Relaxed structures: Pmmn RuB2(100) on Pm-3m HoHg(110)

4 cells of RuB2(100) on 4 of HoHg(110), with [01-1] along [1-11]; the film is strained by +3.4% and −2.3% in the plane and −0.2% along its normal. The learned potential PET-MAD placed the film on the substrate, for up to three pairs of terminations. DFT then relaxed up to 6 Å on each side of the interface, with the rest of the substrate held and the rest of the film rigid, and the same atoms of each slab alone.

The interface (64 B, 20 Hg, 20 Ho and 32 Ru atoms), relaxed in r2SCAN+rVV10:
136
Lattice="3.66 5.176 0 -10.98 5.176 0 0 0 35.84" pbc="T T F"
Hg -1.835 2.58 6.667
Hg 1.825 2.58 6.667
Ho -7.322 5.166 6.683
Ho -3.662 5.166 6.683
Ho -0.002 5.166 6.683
Hg -5.495 7.756 6.667
Hg -1.835 7.756 6.667
Ho -7.322 10.342 6.683
Ho -3.657 2.581 9.32
Ho 0.003 2.581 9.32
Hg -9.152 5.172 9.293
Hg -5.492 5.172 9.293
Hg -1.832 5.172 9.293
Hg 1.828 5.172 9.293
Ho -7.317 7.757 9.32
Ho -3.657 7.757 9.32
Ho 0 0 11.952
Hg -5.49 2.588 11.952
Hg -1.83 2.588 11.952
Hg 1.83 2.588 11.952
Ho -7.32 5.176 11.952
Ho -3.66 5.176 11.952
Ho 0 5.176 11.952
Hg -5.49 7.764 11.952
Hg -1.85 5.152 14.375
Ho -0.173 2.472 14.545
Ho -3.665 2.583 14.506
Hg 1.86 5.023 14.498
Ho -3.576 7.862 14.499
Hg -5.444 5.232 14.599
Ho -7.341 7.679 14.605
Hg -9.238 5.137 14.703
Hg 1.557 2.205 16.879
Ho 0.02 5.386 16.93
Hg -5.194 7.973 16.92
Hg -5.573 2.818 17.05
Ho -3.489 5.128 17.066
Hg -1.535 2.487 17.348
Ho 3.22 4.56 17.725
Ho -7.026 5.632 17.712
B -5.166 4.223 19.122
B 1.218 5.994 19.131
B -8.863 7.264 19.202
B -6.047 8.106 19.222
Ru 0.716 3.832 19.339
B -4.329 8.557 19.346
B 0.413 1.655 19.396
Ru -3.777 2.592 19.352
B -0.517 5.568 19.438
Ru -4.706 6.443 19.416
B -3.485 4.679 19.508
Ru -9.294 5.135 19.46
Ru -1.283 2.054 20.634
Ru -6.745 4.643 20.607
B 1.936 5.11 20.609
Ru -2.202 5.932 20.643
Ru -7.685 8.527 20.584
B 0.073 0.411 20.707
B -5.38 3.007 20.652
B -2.586 3.782 20.707
B -0.824 4.292 20.7
B -8.09 6.413 20.659
B -6.315 6.898 20.674
B -3.49 7.702 20.677
B 0.328 1.66 22.107
B -5.163 4.243 22.093
B -3.377 4.742 22.124
B -0.584 5.545 22.116
B 1.209 6.027 22.092
B -8.856 7.331 22.1
B -6.081 8.143 22.087
B -4.287 8.625 22.097
Ru -3.777 2.617 22.168
Ru 0.798 3.915 22.162
Ru -9.268 5.217 22.199
Ru -4.702 6.506 22.177
Ru -1.271 2.089 23.506
B -5.381 3.054 23.546
Ru -6.762 4.685 23.503
B 1.966 5.146 23.541
Ru -2.188 5.976 23.512
B -8.094 6.446 23.547
B -6.295 6.939 23.546
B -3.522 7.739 23.544
Ru -7.678 8.568 23.499
B 0.11 0.462 23.555
B -2.603 3.85 23.551
B -0.804 4.343 23.55
B 0.332 1.701 24.97
Ru -3.778 2.659 24.992
Ru 0.797 3.953 24.992
B -5.158 4.289 24.97
B -3.358 4.785 24.975
Ru -9.268 5.247 24.992
B -0.583 5.583 24.97
B 1.217 6.079 24.975
Ru -4.693 6.541 24.992
B -8.848 7.373 24.975
B -6.073 8.171 24.97
B -4.273 8.667 24.975
Ru -1.267 2.129 26.332
Ru -6.757 4.717 26.332
Ru -2.182 6.011 26.332
Ru -7.672 8.599 26.332
B 0.109 0.503 26.407
B -5.381 3.091 26.407
B -2.588 3.902 26.406
B -0.806 4.385 26.407
B 1.987 5.196 26.406
B -8.078 6.49 26.406
B -6.296 6.973 26.407
B -3.503 7.784 26.406
B 0.356 1.761 27.844
B -5.134 4.349 27.844
B -0.559 5.643 27.844
B -6.049 8.231 27.844
Ru -3.777 2.706 27.898
Ru 0.798 4 27.898
B -3.373 4.827 27.867
Ru -9.267 5.294 27.898
B 1.202 6.121 27.867
Ru -4.692 6.588 27.898
B -8.863 7.415 27.867
B -4.288 8.709 27.867
B 0.048 0.479 29.117
Ru -1.243 2.162 29.061
B -5.442 3.067 29.117
B -2.51 3.936 29.139
B -0.867 4.361 29.117
Ru -6.733 4.75 29.061
B 2.065 5.23 29.139
Ru -2.158 6.044 29.061
B -8 6.524 29.139
B -6.357 6.949 29.117
B -3.425 7.818 29.139
Ru -7.648 8.632 29.061

The strained slab of Pmmn RuB2(100) alone (64 B and 32 Ru atoms), relaxed in r2SCAN+rVV10:
96
Lattice="3.66 5.176 0 -10.98 5.176 0 0 0 23.04" pbc="T T F"
B 0.379 1.655 6.626
B -5.111 4.243 6.626
B -3.443 4.675 6.607
B -0.536 5.537 6.626
B 1.132 5.969 6.607
B -8.933 7.263 6.607
B -6.026 8.125 6.626
B -4.358 8.557 6.607
Ru -3.82 2.566 6.745
Ru 0.755 3.86 6.745
Ru -9.31 5.154 6.745
Ru -4.735 6.448 6.745
Ru -1.294 2.067 7.821
Ru -6.784 4.654 7.821
Ru -2.209 5.949 7.821
Ru -7.699 8.537 7.821
B 0.066 0.406 7.939
B -5.424 2.994 7.939
B -2.611 3.803 7.917
B -0.849 4.288 7.939
B 1.964 5.097 7.917
B -8.101 6.391 7.917
B -6.339 6.876 7.939
B -3.526 7.685 7.917
B 0.305 1.66 9.357
Ru 0.774 3.916 9.45
B -5.184 4.248 9.357
B -3.385 4.738 9.361
B -0.61 5.542 9.357
B 1.191 6.032 9.361
B -8.874 7.326 9.361
B -6.099 8.13 9.357
B -4.299 8.62 9.361
Ru -3.801 2.622 9.45
Ru -9.291 5.21 9.45
Ru -4.716 6.504 9.45
B 0.09 0.471 10.809
Ru -1.292 2.1 10.752
B -5.4 3.059 10.809
B -2.627 3.861 10.806
B -0.825 4.353 10.809
Ru -6.782 4.688 10.752
B 1.948 5.155 10.806
Ru -2.207 5.982 10.752
B -8.117 6.449 10.806
B -6.315 6.941 10.809
B -3.542 7.743 10.806
Ru -7.697 8.57 10.752
B 0.312 1.713 12.229
B -5.178 4.301 12.229
B -3.379 4.797 12.234
B -0.603 5.595 12.229
B 1.196 6.091 12.234
B -8.869 7.385 12.234
B -6.093 8.183 12.229
B -4.294 8.679 12.234
Ru -3.799 2.67 12.251
Ru 0.777 3.964 12.251
Ru -9.289 5.258 12.251
Ru -4.713 6.552 12.251
Ru -1.287 2.141 13.591
Ru -6.777 4.729 13.591
Ru -2.202 6.023 13.591
Ru -7.692 8.611 13.591
B 0.089 0.514 13.666
B -5.401 3.103 13.666
B -2.608 3.914 13.665
B -0.826 4.396 13.666
B 1.967 5.208 13.665
B -8.098 6.502 13.665
B -6.316 6.984 13.666
B -3.523 7.796 13.665
B 0.336 1.773 15.103
B -5.154 4.361 15.103
B -3.393 4.838 15.126
B -0.579 5.655 15.103
B 1.182 6.133 15.126
B -8.883 7.426 15.126
B -6.069 8.243 15.103
B -4.308 8.72 15.126
Ru -3.797 2.718 15.157
Ru 0.778 4.012 15.157
Ru -9.287 5.306 15.157
Ru -4.712 6.6 15.157
Ru -1.264 2.174 16.32
Ru -6.753 4.762 16.32
Ru -2.179 6.056 16.32
Ru -7.668 8.644 16.32
B 0.027 0.491 16.376
B -5.463 3.079 16.376
B -2.53 3.948 16.398
B -0.888 4.373 16.376
B 2.045 5.242 16.398
B -8.02 6.536 16.398
B -6.378 6.961 16.376
B -3.445 7.83 16.398
